Relaxed structures: Zn0.4375Cd0.5625Se/Zn0.4375Cd0.3125Mg0.25Se0.5625Te0.4375 on InP(001)

Each layer is strained to the substrate's lattice, and an alloy is one quasirandom cell.

Bulk Zn0.4375Cd0.3125Mg0.25Se0.5625Te0.4375, strained in its (001) plane (5 Cd, 4 Mg, 9 Se, 7 Te and 7 Zn atoms), relaxed in r2SCAN+rVV10:
32
Lattice="8.3226 0 0 0 8.3226 0 0 0 12.5546" pbc="T T T"
Zn 4.13 8.289 0.524
Mg 4.217 4.207 0.612
Zn 0.028 8.177 0.61
Mg 8.204 4.346 0.755
Te 6.226 8.285 2.108
Se 6.183 4.19 2.245
Te 2.094 8.165 2.202
Te 2.073 4.285 2.358
Mg 6.301 2.162 3.734
Cd 1.998 2.008 3.919
Cd 6.265 6.203 3.983
Zn 2.057 6.268 4.046
Se 4.063 6.197 5.432
Te 4.242 2.118 5.519
Se 0.095 6.267 5.575
Te 8.215 2.061 5.716
Cd 4.235 8.194 7.107
Zn 8.286 8.185 7.121
Mg 0.051 4.33 7.296
Cd 4.112 4.282 7.251
Se 6.354 8.131 8.648
Se 6.273 4.316 8.762
Te 2.018 8.296 8.76
Se 2.058 4.199 8.902
Cd 6.199 2.018 10.085
Zn 2.155 2.139 10.249
Zn 6.262 6.269 10.239
Zn 2.091 6.205 10.324
Se 4.198 6.288 11.63
Se 8.305 6.266 11.642
Se 4.104 2.04 11.729
Te 0.069 2.065 11.793

A superlattice of the two layers (21 Cd, 7 Mg, 36 Se, 12 Te and 20 Zn atoms), relaxed in r2SCAN:
96
Lattice="8.3226 0 0 0 8.3226 0 0 0 36.6162" pbc="T T T"
Zn 0.034 4.254 0.711
Zn 0.026 8.232 0.695
Cd 4.135 8.269 0.733
Cd 4.102 4.22 0.78
Se 6.364 4.22 2.142
Se 6.362 8.257 2.113
Se 1.959 0.074 2.201
Se 1.931 4.087 2.266
Zn 2.001 2.051 3.659
Cd 6.296 2.062 3.654
Cd 2.021 6.268 3.746
Cd 6.305 6.254 3.794
Se 4.034 2.072 5.038
Se 0.108 1.955 5.214
Se 4.15 6.238 5.27
Se 0.014 6.356 5.429
Cd 0.03 4.088 6.738
Zn 0.032 0.059 6.777
Cd 4.101 0.071 6.77
Cd 4.09 4.077 6.758
Se 6.348 0.126 8.173
Se 1.946 0.005 8.308
Se 6.238 4.039 8.273
Se 2.043 4.156 8.406
Zn 2.005 2.057 9.678
Zn 6.313 2.055 9.671
Zn 2 6.264 9.688
Cd 6.31 6.27 9.672
Se 4.157 2.042 10.863
Se 4.039 6.248 11.01
Se 8.322 2.071 11.118
Se 0.112 6.229 11.254
Zn 0.035 0.033 12.522
Cd 4.09 0.043 12.537
Zn 0.029 4.101 12.547
Cd 4.104 4.089 12.495
Se 6.335 0.023 13.883
Se 6.324 4.118 13.913
Se 1.952 0.12 14.052
Se 1.973 3.999 14.05
Cd 6.257 6.253 15.435
Cd 6.265 2.045 15.548
Cd 2.05 6.222 15.458
Zn 2.024 2.052 15.552
Se 4.037 2.018 16.994
Se 4.164 6.261 17.025
Se 0.099 2.034 17.064
Se 8.303 6.267 17.065
Zn 0.031 8.297 18.411
Zn 4.123 8.298 18.392
Mg 4.192 4.142 18.472
Mg 8.244 4.162 18.479
Te 6.241 0.034 19.914
Se 6.229 4.168 19.991
Te 2.075 8.198 20.021
Te 2.046 4.268 20.161
Mg 6.322 2.212 21.553
Cd 2.016 2.022 21.745
Cd 6.3 6.208 21.697
Zn 2.049 6.272 21.817
Se 4.09 6.203 23.149
Te 4.265 2.133 23.309
Se 0.094 6.267 23.336
Te 8.226 2.07 23.511
Cd 4.245 8.181 24.845
Zn 8.291 8.181 24.876
Mg 0.06 4.344 25.048
Cd 4.125 4.319 24.996
Se 6.357 8.137 26.386
Se 6.285 4.32 26.495
Te 2.031 8.296 26.495
Se 2.069 4.213 26.633
Cd 6.206 2.025 27.812
Zn 2.161 2.148 27.966
Zn 6.265 6.272 27.954
Zn 2.106 6.207 28.06
Se 4.214 6.282 29.349
Se 8.308 6.276 29.343
Se 4.109 2.036 29.448
Te 0.077 2.077 29.51
Zn 4.137 8.281 30.793
Mg 4.241 4.197 30.867
Zn 0.027 8.18 30.861
Mg 8.202 4.366 30.997
Te 2.091 8.146 32.44
Te 6.237 8.292 32.363
Se 6.196 4.245 32.496
Te 2.086 4.33 32.56
Mg 6.332 2.197 33.927
Cd 2.02 2.039 34.057
Cd 6.266 6.24 34.272
Zn 2.058 6.261 34.304
Te 4.252 2.098 35.652
Se 4.049 6.236 35.699
Se 0.11 6.243 35.846
Te 8.26 2.087 35.862
